Relaxed structures from a DFT study of the reaction SiH2Cl* → SiH2* + Cl* (decomposition of an adsorbed fragment; the group's Cl moves to a surface Si atom that is three or more bonds from its site, and its Si atom bonds to a surface Si atom that is two bonds from its site) at the two atoms of one dimer (Si-SiH2Cl and Si-Cl) on otherwise clean Si(001)-2×1, with one C atom in the nearest like top site that isn't bonded to the site

They can include metastable forms and reference structures, such as a clean host or a free molecule. Learned potentials proposed many of the starting structures, and made any amorphous part.

A slab (CCl2H36Si112), relaxed in r2SCAN+rVV10 with the first 64 atoms held:
151
Lattice="15.3748 0 0 0 15.3748 0 0 0 25" pbc="T T F"
H 1.922 0.789 6
H 5.766 0.789 6
H 9.609 0.789 6
H 13.453 0.789 6
H 1.922 3.055 6
H 5.766 3.055 6
H 9.609 3.055 6
H 13.453 3.055 6
H 1.922 4.633 6
H 5.766 4.633 6
H 9.609 4.633 6
H 13.453 4.633 6
H 1.922 6.899 6
H 5.766 6.899 6
H 9.609 6.899 6
H 13.453 6.899 6
H 1.922 8.476 6
H 5.766 8.476 6
H 9.609 8.476 6
H 13.453 8.476 6
H 1.922 10.742 6
H 5.766 10.742 6
H 9.609 10.742 6
H 13.453 10.742 6
H 1.922 12.32 6
H 5.766 12.32 6
H 9.609 12.32 6
H 13.453 12.32 6
H 1.922 14.586 6
H 5.766 14.586 6
H 9.609 14.586 6
H 13.453 14.586 6
Si 1.922 1.922 6.968
Si 5.766 1.922 6.968
Si 9.609 1.922 6.968
Si 13.453 1.922 6.968
Si 1.922 5.766 6.968
Si 5.766 5.766 6.968
Si 9.609 5.766 6.968
Si 13.453 5.766 6.968
Si 1.922 9.609 6.968
Si 5.766 9.609 6.968
Si 9.609 9.609 6.968
Si 13.453 9.609 6.968
Si 1.922 13.453 6.968
Si 5.766 13.453 6.968
Si 9.609 13.453 6.968
Si 13.453 13.453 6.968
Si 0 1.922 8.327
Si 3.844 1.922 8.327
Si 7.687 1.922 8.327
Si 11.531 1.922 8.327
Si 0 5.766 8.327
Si 3.844 5.766 8.327
Si 7.687 5.766 8.327
Si 11.531 5.766 8.327
Si 0 9.609 8.327
Si 3.844 9.609 8.327
Si 7.687 9.609 8.327
Si 11.531 9.609 8.327
Si 0 13.453 8.327
Si 3.844 13.453 8.327
Si 7.687 13.453 8.327
Si 11.531 13.453 8.327
Si 3.884 0.003 9.711
Si 15.313 0.001 9.686
Si 3.887 3.847 9.683
Si 7.655 3.848 9.681
Si 15.348 3.844 9.692
Si 11.561 3.851 9.684
Si 3.889 7.675 9.682
Si 7.636 7.686 9.675
Si 11.59 7.678 9.653
Si 15.337 7.683 9.675
Si 3.89 11.537 9.678
Si 7.66 11.535 9.676
Si 11.588 11.544 9.674
Si 15.36 11.534 9.689
Si 7.63 15.368 9.697
Si 11.532 15.364 9.703
Si 1.894 0.001 10.944
Si 1.919 7.685 10.927
Si 9.628 7.697 10.871
Si 9.631 11.565 10.92
Si 1.936 3.847 10.96
Si 9.608 3.881 10.953
Si 1.946 11.525 10.961
Si 9.569 15.311 10.987
Si 13.42 0 11.15
Si 5.771 3.849 11.133
Si 13.45 3.841 11.134
Si 13.452 7.678 11.122
Si 5.775 11.549 11.122
Si 13.472 11.544 11.131
Si 5.773 0.013 11.2
Si 5.764 7.648 11.153
Si 9.69 9.612 12.128
Si 9.557 1.911 12.213
Si 1.919 1.917 12.283
Si 1.946 5.78 12.264
Si 9.558 5.841 12.251
Si 1.973 9.59 12.267
Si 1.914 13.457 12.279
Si 9.535 13.403 12.36
Si 13.426 5.756 12.544
Si 5.746 9.609 12.475
Si 13.472 9.607 12.505
Si 13.449 1.933 12.558
Si 5.801 1.974 12.592
Si 5.795 5.723 12.599
Si 5.778 13.438 12.592
Si 13.445 13.454 12.568
Si 7.854 9.551 13.5
Si 11.431 9.614 13.7
Si 0.101 1.805 13.824
Si 11.374 1.919 13.751
Si 3.746 2.032 13.814
Si 7.872 2.156 13.82
Si 3.729 5.693 13.791
Si 0.096 5.807 13.763
Si 11.369 5.835 13.779
Si 0.118 9.57 13.751
Si 3.757 9.665 13.799
Si 3.733 13.351 13.809
Si 11.405 13.376 13.825
Si 0.103 13.572 13.825
Si 7.85 5.584 13.874
Si 7.762 13.438 13.949
C 8.497 3.87 14.367
Si 10.287 3.874 14.428
Si 1.027 3.815 14.544
Si 1.038 11.562 14.539
Si 2.864 0.006 14.557
Si 10.422 15.343 14.578
Si 3.191 7.677 14.948
Si 0.782 7.691 15.004
Si 8.341 7.775 15
Si 10.733 7.763 14.95
Si 8.372 11.298 15.013
Si 10.765 11.441 15.002
Si 8.233 0.121 15.128
Si 3.232 3.862 15.241
Si 3.249 11.511 15.233
Si 0.633 0.002 15.284
H 0.252 7.696 16.396
H 11.347 11.402 16.374
Si 7.676 9.544 16.523
H 6.186 9.573 16.495
Cl 3.881 7.635 16.911
Cl 11.557 7.797 16.866
H 8.124 9.531 17.944

A slab (CCl2H34Si112), relaxed in r2SCAN+rVV10 with the first 64 atoms held:
149
Lattice="15.3748 0 0 0 15.3748 0 0 0 25" pbc="T T F"
H 1.922 0.789 6
H 5.766 0.789 6
H 9.609 0.789 6
H 13.453 0.789 6
H 1.922 3.055 6
H 5.766 3.055 6
H 9.609 3.055 6
H 13.453 3.055 6
H 1.922 4.633 6
H 5.766 4.633 6
H 9.609 4.633 6
H 13.453 4.633 6
H 1.922 6.899 6
H 5.766 6.899 6
H 9.609 6.899 6
H 13.453 6.899 6
H 1.922 8.476 6
H 5.766 8.476 6
H 9.609 8.476 6
H 13.453 8.476 6
H 1.922 10.742 6
H 5.766 10.742 6
H 9.609 10.742 6
H 13.453 10.742 6
H 1.922 12.32 6
H 5.766 12.32 6
H 9.609 12.32 6
H 13.453 12.32 6
H 1.922 14.586 6
H 5.766 14.586 6
H 9.609 14.586 6
H 13.453 14.586 6
Si 1.922 1.922 6.968
Si 5.766 1.922 6.968
Si 9.609 1.922 6.968
Si 13.453 1.922 6.968
Si 1.922 5.766 6.968
Si 5.766 5.766 6.968
Si 9.609 5.766 6.968
Si 13.453 5.766 6.968
Si 1.922 9.609 6.968
Si 5.766 9.609 6.968
Si 9.609 9.609 6.968
Si 13.453 9.609 6.968
Si 1.922 13.453 6.968
Si 5.766 13.453 6.968
Si 9.609 13.453 6.968
Si 13.453 13.453 6.968
Si 0 1.922 8.327
Si 3.844 1.922 8.327
Si 7.687 1.922 8.327
Si 11.531 1.922 8.327
Si 0 5.766 8.327
Si 3.844 5.766 8.327
Si 7.687 5.766 8.327
Si 11.531 5.766 8.327
Si 0 9.609 8.327
Si 3.844 9.609 8.327
Si 7.687 9.609 8.327
Si 11.531 9.609 8.327
Si 0 13.453 8.327
Si 3.844 13.453 8.327
Si 7.687 13.453 8.327
Si 11.531 13.453 8.327
Si 3.886 0.003 9.708
Si 15.314 0.001 9.685
Si 3.887 3.847 9.682
Si 7.654 3.848 9.679
Si 15.349 3.844 9.692
Si 11.56 3.851 9.684
Si 3.881 7.674 9.685
Si 7.631 7.686 9.673
Si 11.587 7.679 9.654
Si 15.337 7.682 9.676
Si 3.894 11.537 9.677
Si 7.666 11.536 9.68
Si 11.587 11.544 9.675
Si 15.363 11.534 9.69
Si 7.63 15.368 9.696
Si 11.53 15.363 9.703
Si 1.897 0.002 10.94
Si 1.913 7.684 10.939
Si 9.623 7.697 10.869
Si 9.636 11.569 10.932
Si 1.938 3.847 10.96
Si 9.606 3.881 10.951
Si 1.95 11.524 10.961
Si 9.567 15.308 10.988
Si 13.42 0.001 11.147
Si 5.771 3.848 11.131
Si 13.449 3.841 11.132
Si 13.451 7.677 11.121
Si 5.778 11.55 11.12
Si 13.473 11.546 11.129
Si 5.773 0.013 11.199
Si 5.76 7.646 11.151
Si 9.688 9.609 12.131
Si 9.556 1.91 12.208
Si 9.555 5.842 12.249
Si 1.919 1.916 12.279
Si 1.947 5.778 12.276
Si 1.976 9.591 12.279
Si 1.919 13.459 12.273
Si 9.54 13.406 12.377
Si 13.419 5.756 12.541
Si 5.745 9.608 12.47
Si 13.47 9.608 12.501
Si 13.449 1.932 12.556
Si 5.8 1.974 12.591
Si 5.795 5.72 12.598
Si 5.78 13.44 12.592
Si 13.455 13.455 12.565
Si 7.848 9.547 13.499
Si 11.372 1.919 13.744
Si 11.436 9.608 13.701
Si 0.103 1.804 13.819
Si 3.744 2.034 13.812
Si 7.871 2.156 13.816
Si 3.735 5.685 13.797
Si 0.081 5.801 13.771
Si 11.364 5.835 13.777
Si 0.105 9.576 13.758
Si 3.766 9.669 13.803
Si 3.735 13.35 13.806
Si 11.428 13.385 13.837
Si 0.111 13.573 13.819
Si 7.849 5.583 13.873
Si 7.758 13.44 13.955
C 8.496 3.869 14.365
Si 10.287 3.872 14.425
Si 1.022 3.814 14.545
Si 1.041 11.561 14.539
Si 2.862 0.005 14.55
Si 10.431 15.343 14.583
Si 0.806 7.69 14.949
Si 3.209 7.675 14.946
Si 10.741 11.448 14.946
Si 8.34 7.773 15
Si 10.732 7.76 14.955
Si 8.36 11.299 15.012
Si 8.238 0.124 15.125
Si 3.228 3.858 15.246
Si 3.253 11.513 15.236
Si 0.632 0.002 15.283
Si 7.671 9.542 16.52
H 6.182 9.573 16.479
Cl 3.899 7.637 16.907
Cl 11.557 7.784 16.868
H 8.11 9.53 17.944

A slab (CCl2H34Si112), relaxed in r2SCAN+rVV10 with the first 64 atoms held:
149
Lattice="15.3748 0 0 0 15.3748 0 0 0 25" pbc="T T F"
H 1.922 0.789 6
H 5.766 0.789 6
H 9.609 0.789 6
H 13.453 0.789 6
H 1.922 3.055 6
H 5.766 3.055 6
H 9.609 3.055 6
H 13.453 3.055 6
H 1.922 4.633 6
H 5.766 4.633 6
H 9.609 4.633 6
H 13.453 4.633 6
H 1.922 6.899 6
H 5.766 6.899 6
H 9.609 6.899 6
H 13.453 6.899 6
H 1.922 8.476 6
H 5.766 8.476 6
H 9.609 8.476 6
H 13.453 8.476 6
H 1.922 10.742 6
H 5.766 10.742 6
H 9.609 10.742 6
H 13.453 10.742 6
H 1.922 12.32 6
H 5.766 12.32 6
H 9.609 12.32 6
H 13.453 12.32 6
H 1.922 14.586 6
H 5.766 14.586 6
H 9.609 14.586 6
H 13.453 14.586 6
Si 1.922 1.922 6.968
Si 5.766 1.922 6.968
Si 9.609 1.922 6.968
Si 13.453 1.922 6.968
Si 1.922 5.766 6.968
Si 5.766 5.766 6.968
Si 9.609 5.766 6.968
Si 13.453 5.766 6.968
Si 1.922 9.609 6.968
Si 5.766 9.609 6.968
Si 9.609 9.609 6.968
Si 13.453 9.609 6.968
Si 1.922 13.453 6.968
Si 5.766 13.453 6.968
Si 9.609 13.453 6.968
Si 13.453 13.453 6.968
Si 0 1.922 8.327
Si 3.844 1.922 8.327
Si 7.687 1.922 8.327
Si 11.531 1.922 8.327
Si 0 5.766 8.327
Si 3.844 5.766 8.327
Si 7.687 5.766 8.327
Si 11.531 5.766 8.327
Si 0 9.609 8.327
Si 3.844 9.609 8.327
Si 7.687 9.609 8.327
Si 11.531 9.609 8.327
Si 0 13.453 8.327
Si 3.844 13.453 8.327
Si 7.687 13.453 8.327
Si 11.531 13.453 8.327
Si 3.889 0.006 9.703
Si 15.329 0.004 9.681
Si 3.874 3.848 9.679
Si 7.639 3.848 9.681
Si 11.56 3.846 9.699
Si 15.342 3.842 9.697
Si 3.868 7.675 9.693
Si 7.62 7.686 9.672
Si 11.601 7.679 9.654
Si 15.344 7.682 9.673
Si 3.875 11.537 9.67
Si 7.64 11.535 9.671
Si 11.593 11.545 9.68
Si 15.36 11.538 9.687
Si 7.647 15.362 9.707
Si 11.565 15.363 9.697
Si 9.623 7.67 10.848
Si 1.91 0.008 10.941
Si 9.614 11.546 10.905
Si 1.93 3.858 10.961
Si 9.586 3.856 10.956
Si 1.904 7.684 10.956
Si 1.941 11.518 10.961
Si 9.612 15.292 10.983
Si 13.446 0.02 11.149
Si 5.755 3.871 11.129
Si 13.464 7.671 11.122
Si 5.755 11.542 11.112
Si 13.478 11.547 11.14
Si 5.781 0.028 11.192
Si 13.449 3.849 11.159
Si 5.751 7.649 11.156
Si 9.66 9.588 12.105
Si 9.597 1.875 12.232
Si 9.564 5.829 12.25
Si 1.915 1.923 12.271
Si 1.925 5.77 12.292
Si 1.948 9.602 12.288
Si 1.916 13.46 12.258
Si 9.567 13.36 12.373
Si 5.694 9.61 12.479
Si 13.547 9.602 12.499
Si 13.442 1.938 12.586
Si 5.771 1.996 12.581
Si 5.763 5.735 12.617
Si 13.472 5.769 12.569
Si 5.733 13.446 12.557
Si 13.483 13.474 12.557
Si 7.813 9.549 13.479
Si 11.479 9.579 13.626
Si 0.113 1.831 13.817
Si 11.363 1.853 13.806
Si 3.728 2.061 13.819
Si 7.834 2.255 13.805
Si 3.7 5.723 13.815
Si 0.117 5.91 13.84
Si 11.388 5.85 13.761
Si 0.142 9.469 13.83
Si 3.72 9.642 13.817
Si 3.715 13.348 13.803
Si 0.13 13.564 13.816
Si 7.844 5.6 13.858
Si 7.716 13.411 13.893
Si 11.468 13.596 13.857
C 8.53 3.908 14.367
Si 10.33 3.874 14.436
Si 2.867 0.018 14.539
Si 0.989 3.874 14.539
Si 1 11.513 14.525
Si 10.656 11.546 14.506
Si 8.62 0.146 14.607
Si 10.724 7.78 14.937
Si 3.076 7.682 14.983
Si 8.341 7.792 14.982
Si 8.356 11.322 14.976
Si 10.846 0.042 15.236
Si 3.202 3.881 15.246
Si 3.222 11.51 15.22
Si 0.645 0.011 15.265
Si 0.651 7.692 15.333
Si 7.768 9.56 16.532
H 6.284 9.66 16.587
Cl 4.01 7.653 16.859
Cl 11.534 7.852 16.851
H 8.321 9.589 17.914

A slab (CCl2H34Si112), relaxed in r2SCAN+rVV10 with the first 64 atoms held:
149
Lattice="15.3748 0 0 0 15.3748 0 0 0 25" pbc="T T F"
H 1.922 0.789 6
H 5.766 0.789 6
H 9.609 0.789 6
H 13.453 0.789 6
H 1.922 3.055 6
H 5.766 3.055 6
H 9.609 3.055 6
H 13.453 3.055 6
H 1.922 4.633 6
H 5.766 4.633 6
H 9.609 4.633 6
H 13.453 4.633 6
H 1.922 6.899 6
H 5.766 6.899 6
H 9.609 6.899 6
H 13.453 6.899 6
H 1.922 8.476 6
H 5.766 8.476 6
H 9.609 8.476 6
H 13.453 8.476 6
H 1.922 10.742 6
H 5.766 10.742 6
H 9.609 10.742 6
H 13.453 10.742 6
H 1.922 12.32 6
H 5.766 12.32 6
H 9.609 12.32 6
H 13.453 12.32 6
H 1.922 14.586 6
H 5.766 14.586 6
H 9.609 14.586 6
H 13.453 14.586 6
Si 1.922 1.922 6.968
Si 5.766 1.922 6.968
Si 9.609 1.922 6.968
Si 13.453 1.922 6.968
Si 1.922 5.766 6.968
Si 5.766 5.766 6.968
Si 9.609 5.766 6.968
Si 13.453 5.766 6.968
Si 1.922 9.609 6.968
Si 5.766 9.609 6.968
Si 9.609 9.609 6.968
Si 13.453 9.609 6.968
Si 1.922 13.453 6.968
Si 5.766 13.453 6.968
Si 9.609 13.453 6.968
Si 13.453 13.453 6.968
Si 0 1.922 8.327
Si 3.844 1.922 8.327
Si 7.687 1.922 8.327
Si 11.531 1.922 8.327
Si 0 5.766 8.327
Si 3.844 5.766 8.327
Si 7.687 5.766 8.327
Si 11.531 5.766 8.327
Si 0 9.609 8.327
Si 3.844 9.609 8.327
Si 7.687 9.609 8.327
Si 11.531 9.609 8.327
Si 0 13.453 8.327
Si 3.844 13.453 8.327
Si 7.687 13.453 8.327
Si 11.531 13.453 8.327
Si 3.887 0.004 9.7
Si 15.326 0.002 9.68
Si 3.881 3.846 9.68
Si 7.646 3.849 9.684
Si 15.352 3.844 9.694
Si 11.571 3.852 9.689
Si 3.866 7.674 9.691
Si 7.622 7.688 9.679
Si 11.599 7.679 9.657
Si 15.342 7.681 9.676
Si 3.882 11.538 9.672
Si 7.645 11.535 9.674
Si 11.597 11.541 9.675
Si 15.369 11.535 9.684
Si 7.633 15.362 9.703
Si 11.544 15.362 9.702
Si 1.908 0.005 10.937
Si 9.607 3.881 10.944
Si 9.627 7.68 10.863
Si 9.625 11.558 10.905
Si 1.938 3.856 10.962
Si 1.903 7.682 10.957
Si 1.946 11.515 10.963
Si 9.583 15.312 10.993
Si 13.433 0.013 11.139
Si 5.76 3.86 11.135
Si 13.458 3.857 11.147
Si 13.459 7.668 11.127
Si 5.76 11.543 11.121
Si 13.483 11.533 11.13
Si 5.769 0.022 11.195
Si 5.746 7.644 11.156
Si 9.647 9.606 12.118
Si 9.561 1.917 12.217
Si 1.918 1.918 12.268
Si 1.92 5.767 12.292
Si 9.557 5.835 12.257
Si 1.942 9.599 12.291
Si 1.915 13.459 12.255
Si 9.52 13.375 12.371
Si 5.684 9.605 12.479
Si 13.546 9.6 12.506
Si 13.504 13.459 12.537
Si 13.47 1.938 12.556
Si 5.777 1.982 12.589
Si 5.753 5.728 12.614
Si 13.47 5.764 12.576
Si 5.737 13.444 12.573
Si 7.797 9.541 13.491
Si 11.477 9.551 13.644
Si 11.388 1.94 13.748
Si 0.121 1.824 13.816
Si 3.728 2.051 13.817
Si 7.855 2.179 13.803
Si 3.693 5.719 13.816
Si 11.382 5.844 13.773
Si 0.116 5.909 13.843
Si 0.141 9.46 13.837
Si 3.713 9.635 13.821
Si 3.709 13.347 13.805
Si 11.486 13.459 13.828
Si 0.135 13.562 13.817
Si 7.825 5.582 13.858
Si 7.712 13.457 13.931
C 8.491 3.88 14.361
Si 10.283 3.891 14.428
Si 2.855 0.015 14.543
Si 0.987 3.871 14.537
Si 0.995 11.506 14.528
Si 10.563 11.471 14.514
Si 10.397 0.004 14.558
Si 3.063 7.675 14.987
Si 8.318 7.772 14.984
Si 10.701 7.76 14.951
Si 8.263 11.319 15.006
Si 8.212 0.13 15.089
Si 3.199 3.872 15.243
Si 3.215 11.507 15.219
Si 0.629 0.007 15.278
Si 0.638 7.685 15.349
Si 7.727 9.522 16.541
H 6.242 9.602 16.601
Cl 3.992 7.639 16.866
Cl 11.503 7.85 16.866
H 8.282 9.547 17.922

A slab (CCl2H34Si112), relaxed in r2SCAN+rVV10 with the first 64 atoms held:
149
Lattice="15.3748 0 0 0 15.3748 0 0 0 25" pbc="T T F"
H 1.922 0.789 6
H 5.766 0.789 6
H 9.609 0.789 6
H 13.453 0.789 6
H 1.922 3.055 6
H 5.766 3.055 6
H 9.609 3.055 6
H 13.453 3.055 6
H 1.922 4.633 6
H 5.766 4.633 6
H 9.609 4.633 6
H 13.453 4.633 6
H 1.922 6.899 6
H 5.766 6.899 6
H 9.609 6.899 6
H 13.453 6.899 6
H 1.922 8.476 6
H 5.766 8.476 6
H 9.609 8.476 6
H 13.453 8.476 6
H 1.922 10.742 6
H 5.766 10.742 6
H 9.609 10.742 6
H 13.453 10.742 6
H 1.922 12.32 6
H 5.766 12.32 6
H 9.609 12.32 6
H 13.453 12.32 6
H 1.922 14.586 6
H 5.766 14.586 6
H 9.609 14.586 6
H 13.453 14.586 6
Si 1.922 1.922 6.968
Si 5.766 1.922 6.968
Si 9.609 1.922 6.968
Si 13.453 1.922 6.968
Si 1.922 5.766 6.968
Si 5.766 5.766 6.968
Si 9.609 5.766 6.968
Si 13.453 5.766 6.968
Si 1.922 9.609 6.968
Si 5.766 9.609 6.968
Si 9.609 9.609 6.968
Si 13.453 9.609 6.968
Si 1.922 13.453 6.968
Si 5.766 13.453 6.968
Si 9.609 13.453 6.968
Si 13.453 13.453 6.968
Si 0 1.922 8.327
Si 3.844 1.922 8.327
Si 7.687 1.922 8.327
Si 11.531 1.922 8.327
Si 0 5.766 8.327
Si 3.844 5.766 8.327
Si 7.687 5.766 8.327
Si 11.531 5.766 8.327
Si 0 9.609 8.327
Si 3.844 9.609 8.327
Si 7.687 9.609 8.327
Si 11.531 9.609 8.327
Si 0 13.453 8.327
Si 3.844 13.453 8.327
Si 7.687 13.453 8.327
Si 11.531 13.453 8.327
Si 11.64 3.832 9.638
Si 3.878 0.012 9.709
Si 7.619 0.003 9.69
Si 11.528 0.006 9.701
Si 15.306 0.003 9.689
Si 0.001 3.842 9.681
Si 3.891 3.837 9.658
Si 7.665 3.842 9.662
Si 3.868 7.687 9.689
Si 7.625 7.69 9.67
Si 11.573 7.701 9.668
Si 15.319 7.688 9.685
Si 3.906 11.53 9.695
Si 7.666 11.528 9.7
Si 11.551 11.522 9.718
Si 15.337 11.53 9.695
Si 9.678 3.805 10.831
Si 1.891 0.004 10.944
Si 1.962 3.843 10.947
Si 1.899 7.686 10.946
Si 9.597 7.743 10.885
Si 1.94 11.532 10.941
Si 9.554 0.002 10.973
Si 9.592 11.505 11.025
Si 5.765 3.826 11.089
Si 13.499 3.841 11.121
Si 5.754 7.682 11.143
Si 13.435 7.689 11.146
Si 5.766 0.043 11.196
Si 13.41 0.006 11.155
Si 5.799 11.533 11.169
Si 13.451 11.525 11.167
Si 9.756 5.762 12.026
Si 9.551 1.963 12.24
Si 1.922 1.922 12.278
Si 1.953 5.765 12.275
Si 1.906 9.611 12.269
Si 1.91 13.454 12.268
Si 9.565 13.462 12.321
Si 9.558 9.556 12.357
Si 5.792 5.716 12.488
Si 13.49 5.746 12.53
Si 13.446 1.947 12.553
Si 5.814 2.005 12.616
Si 5.758 9.588 12.578
Si 13.423 9.596 12.583
Si 5.763 13.473 12.576
Si 13.43 13.46 12.572
Si 7.976 5.558 13.422
Si 11.366 2.007 13.742
Si 11.415 5.751 13.68
Si 0.1 1.818 13.814
Si 3.745 2.049 13.815
Si 3.784 5.652 13.808
Si 0.13 5.866 13.801
Si 0.096 9.492 13.814
Si 11.373 9.616 13.841
Si 3.72 9.722 13.8
Si 3.723 13.354 13.803
Si 11.393 13.382 13.837
Si 0.097 13.56 13.807
Si 7.885 2.263 13.882
Si 7.733 9.406 13.922
Si 7.766 13.636 13.866
Si 2.856 0.017 14.541
Si 0.999 3.84 14.547
Si 2.872 7.678 14.53
Si 0.979 11.526 14.541
Si 10.482 0.037 14.568
C 8.445 4.043 14.606
Si 8.605 11.525 14.618
Si 10.392 3.918 14.774
Si 8.406 7.29 14.986
Si 10.789 7.608 14.951
Si 8.288 0.224 15.181
Si 10.826 11.506 15.161
Si 0.629 0.001 15.264
Si 3.221 3.853 15.275
Si 0.649 7.675 15.263
Si 3.205 11.536 15.263
H 6.252 5.119 15.936
Si 7.739 5.155 16.03
Cl 10.879 3.845 16.793
Cl 11.613 7.545 16.857
H 8.15 4.84 17.42

A slab (CCl2H34Si112), relaxed in r2SCAN+rVV10 with the first 64 atoms held:
149
Lattice="15.3748 0 0 0 15.3748 0 0 0 25" pbc="T T F"
H 1.922 0.789 6
H 5.766 0.789 6
H 9.609 0.789 6
H 13.453 0.789 6
H 1.922 3.055 6
H 5.766 3.055 6
H 9.609 3.055 6
H 13.453 3.055 6
H 1.922 4.633 6
H 5.766 4.633 6
H 9.609 4.633 6
H 13.453 4.633 6
H 1.922 6.899 6
H 5.766 6.899 6
H 9.609 6.899 6
H 13.453 6.899 6
H 1.922 8.476 6
H 5.766 8.476 6
H 9.609 8.476 6
H 13.453 8.476 6
H 1.922 10.742 6
H 5.766 10.742 6
H 9.609 10.742 6
H 13.453 10.742 6
H 1.922 12.32 6
H 5.766 12.32 6
H 9.609 12.32 6
H 13.453 12.32 6
H 1.922 14.586 6
H 5.766 14.586 6
H 9.609 14.586 6
H 13.453 14.586 6
Si 1.922 1.922 6.968
Si 5.766 1.922 6.968
Si 9.609 1.922 6.968
Si 13.453 1.922 6.968
Si 1.922 5.766 6.968
Si 5.766 5.766 6.968
Si 9.609 5.766 6.968
Si 13.453 5.766 6.968
Si 1.922 9.609 6.968
Si 5.766 9.609 6.968
Si 9.609 9.609 6.968
Si 13.453 9.609 6.968
Si 1.922 13.453 6.968
Si 5.766 13.453 6.968
Si 9.609 13.453 6.968
Si 13.453 13.453 6.968
Si 0 1.922 8.327
Si 3.844 1.922 8.327
Si 7.687 1.922 8.327
Si 11.531 1.922 8.327
Si 0 5.766 8.327
Si 3.844 5.766 8.327
Si 7.687 5.766 8.327
Si 11.531 5.766 8.327
Si 0 9.609 8.327
Si 3.844 9.609 8.327
Si 7.687 9.609 8.327
Si 11.531 9.609 8.327
Si 0 13.453 8.327
Si 3.844 13.453 8.327
Si 7.687 13.453 8.327
Si 11.531 13.453 8.327
Si 3.884 0.003 9.709
Si 15.312 0.001 9.685
Si 3.894 3.846 9.677
Si 7.656 3.848 9.681
Si 15.348 3.845 9.692
Si 11.566 3.853 9.687
Si 3.877 7.674 9.689
Si 7.635 7.687 9.678
Si 11.59 7.679 9.657
Si 15.331 7.683 9.68
Si 3.896 11.539 9.672
Si 7.663 11.534 9.677
Si 11.593 11.541 9.677
Si 15.357 11.533 9.688
Si 7.628 15.369 9.697
Si 11.531 15.364 9.701
Si 1.895 0.004 10.942
Si 1.945 3.844 10.945
Si 1.907 7.686 10.944
Si 9.628 7.7 10.875
Si 1.951 11.534 10.943
Si 9.634 11.559 10.922
Si 9.61 3.878 10.951
Si 9.567 15.31 10.986
Si 13.418 0 11.145
Si 5.772 3.848 11.133
Si 13.455 3.849 11.142
Si 13.448 7.679 11.133
Si 13.475 11.534 11.141
Si 5.776 11.551 11.12
Si 5.77 0.014 11.2
Si 5.757 7.646 11.151
Si 9.694 9.611 12.143
Si 9.555 1.909 12.213
Si 9.557 5.838 12.247
Si 1.917 1.922 12.274
Si 1.918 5.766 12.274
Si 1.94 9.61 12.269
Si 1.909 13.457 12.269
Si 9.527 13.399 12.356
Si 5.745 9.607 12.469
Si 13.49 9.601 12.531
Si 13.446 1.932 12.552
Si 5.797 1.975 12.594
Si 5.795 5.724 12.599
Si 13.444 5.762 12.562
Si 5.77 13.44 12.591
Si 13.445 13.454 12.559
Si 7.847 9.55 13.506
Si 11.442 9.602 13.72
Si 0.099 1.815 13.811
Si 11.374 1.919 13.751
Si 3.737 2.039 13.81
Si 7.87 2.154 13.819
Si 3.738 5.646 13.807
Si 11.369 5.835 13.768
Si 0.102 5.879 13.814
Si 0.126 9.498 13.801
Si 3.762 9.715 13.8
Si 3.723 13.346 13.803
Si 11.403 13.386 13.809
Si 0.1 13.562 13.813
Si 7.851 5.581 13.873
Si 7.753 13.443 13.947
C 8.496 3.868 14.365
Si 10.287 3.875 14.425
Si 2.853 0.007 14.541
Si 0.977 3.846 14.546
Si 2.871 7.685 14.531
Si 0.992 11.532 14.541
Si 10.414 15.345 14.574
Si 10.734 7.745 14.965
Si 8.344 7.772 15
Si 8.349 11.302 15.016
Si 10.746 11.452 14.978
Si 8.227 0.121 15.134
Si 0.626 0.003 15.27
Si 3.195 3.844 15.272
Si 0.647 7.692 15.268
Si 3.218 11.529 15.26
H 6.185 9.547 16.489
Si 7.678 9.535 16.527
Cl 11.536 7.699 16.882
Cl 11.543 11.466 16.898
H 8.108 9.528 17.953
